Relaxed structures from a DFT study of an uncharged 180° domain wall in an SnS-type monolayer of SnTe; two walls per 10 cells

They can include metastable forms, forms that only their symmetry keeps from distorting, and reference structures, such as a clean host or a free molecule. Many lattices were held, and may come from another functional.

A free-standing sheet (12 Sn and 12 Te atoms), relaxed in r2SCAN+rVV10:
24
Lattice="4.6051 0 0 0 27.0031 0 0 0 18" pbc="T T F"
Te 0.086 0 7.476
Te 0.086 4.501 7.476
Te 0.086 9.001 7.476
Te 0.086 13.502 7.476
Te 0.086 18.002 7.476
Te 0.086 22.503 7.476
Sn 2.607 2.25 7.634
Sn 2.607 6.751 7.634
Sn 2.607 11.251 7.634
Sn 2.607 15.752 7.634
Sn 2.607 20.252 7.634
Sn 2.607 24.753 7.634
Sn 0.305 0 10.366
Sn 0.305 4.501 10.366
Sn 0.305 9.001 10.366
Sn 0.305 13.502 10.366
Sn 0.305 18.002 10.366
Sn 0.305 22.503 10.366
Te 2.388 2.25 10.524
Te 2.388 6.751 10.524
Te 2.388 11.251 10.524
Te 2.388 15.752 10.524
Te 2.388 20.252 10.524
Te 2.388 24.753 10.524

A free-standing sheet (12 Sn and 12 Te atoms), relaxed in r2SCAN+rVV10:
24
Lattice="4.6051 0 0 0 27.0031 0 0 0 18" pbc="T T F"
Te 0.196 0.001 7.467
Te 0.194 4.5 7.468
Te 0.195 9.001 7.467
Te 0.194 13.502 7.467
Te 0.196 18.002 7.468
Te 0.195 22.503 7.467
Sn 2.496 2.251 7.646
Sn 2.498 6.751 7.645
Sn 2.496 11.251 7.645
Sn 2.499 15.753 7.646
Sn 2.498 20.252 7.645
Sn 2.5 24.753 7.645
Sn 0.197 -0.001 10.354
Sn 0.193 4.5 10.355
Sn 0.195 9.001 10.355
Sn 0.194 13.501 10.354
Sn 0.197 18.002 10.355
Sn 0.195 22.503 10.355
Te 2.497 2.25 10.533
Te 2.498 6.751 10.533
Te 2.497 11.252 10.532
Te 2.499 15.751 10.533
Te 2.498 20.252 10.533
Te 2.499 24.753 10.532

A free-standing sheet (20 Sn and 20 Te atoms), relaxed in r2SCAN+rVV10:
40
Lattice="4.6051 0 0 0 45.0052 0 0 0 18" pbc="T T F"
Te 0.086 0 7.476
Te 0.086 4.501 7.476
Te 0.086 9.001 7.476
Te 0.086 13.502 7.476
Te 0.086 18.002 7.476
Te 0.086 22.503 7.476
Te 0.086 27.003 7.476
Te 0.086 31.504 7.476
Te 0.086 36.004 7.476
Te 0.086 40.505 7.476
Sn 2.607 2.25 7.635
Sn 2.607 6.751 7.635
Sn 2.607 11.251 7.635
Sn 2.607 15.752 7.635
Sn 2.607 20.252 7.635
Sn 2.607 24.753 7.635
Sn 2.607 29.253 7.635
Sn 2.607 33.754 7.635
Sn 2.607 38.254 7.635
Sn 2.607 42.755 7.635
Sn 0.305 0 10.365
Sn 0.305 4.501 10.365
Sn 0.305 9.001 10.365
Sn 0.305 13.502 10.365
Sn 0.305 18.002 10.365
Sn 0.305 22.503 10.365
Sn 0.305 27.003 10.365
Sn 0.305 31.504 10.365
Sn 0.305 36.004 10.365
Sn 0.305 40.505 10.365
Te 2.388 2.25 10.524
Te 2.388 6.751 10.524
Te 2.388 11.251 10.524
Te 2.388 15.752 10.524
Te 2.388 20.252 10.524
Te 2.388 24.753 10.524
Te 2.388 29.253 10.524
Te 2.388 33.754 10.524
Te 2.388 38.254 10.524
Te 2.388 42.755 10.524

A free-standing sheet (20 Sn and 20 Te atoms), relaxed in r2SCAN+rVV10:
40
Lattice="4.6051 0 0 0 45.0052 0 0 0 18" pbc="T T F"
Te 0.191 0.003 7.465
Te 0.209 4.496 7.468
Te 0.223 8.997 7.471
Te 0.227 13.503 7.471
Te 0.217 18.007 7.468
Te 0.2 22.505 7.465
Te 0.181 26.999 7.468
Te 0.167 31.499 7.471
Te 0.164 36.006 7.471
Te 0.173 40.51 7.468
Sn 2.526 2.25 7.647
Sn 2.619 6.749 7.644
Sn 2.667 11.251 7.641
Sn 2.65 15.753 7.642
Sn 2.579 20.254 7.644
Sn 2.469 24.753 7.647
Sn 2.376 29.252 7.644
Sn 2.329 33.753 7.641
Sn 2.345 38.256 7.642
Sn 2.417 42.757 7.644
Sn 0.167 0 10.353
Sn 0.276 4.499 10.356
Sn 0.348 9 10.358
Sn 0.364 13.502 10.359
Sn 0.317 18.004 10.356
Sn 0.224 22.502 10.353
Sn 0.114 27.001 10.356
Sn 0.043 31.502 10.358
Sn 0.026 36.005 10.359
Sn 0.074 40.506 10.356
Te 2.502 2.248 10.535
Te 2.52 6.745 10.532
Te 2.529 11.25 10.529
Te 2.526 15.756 10.529
Te 2.512 20.257 10.532
Te 2.493 24.75 10.535
Te 2.476 29.248 10.532
Te 2.466 33.753 10.529
Te 2.47 38.259 10.529
Te 2.484 42.76 10.532
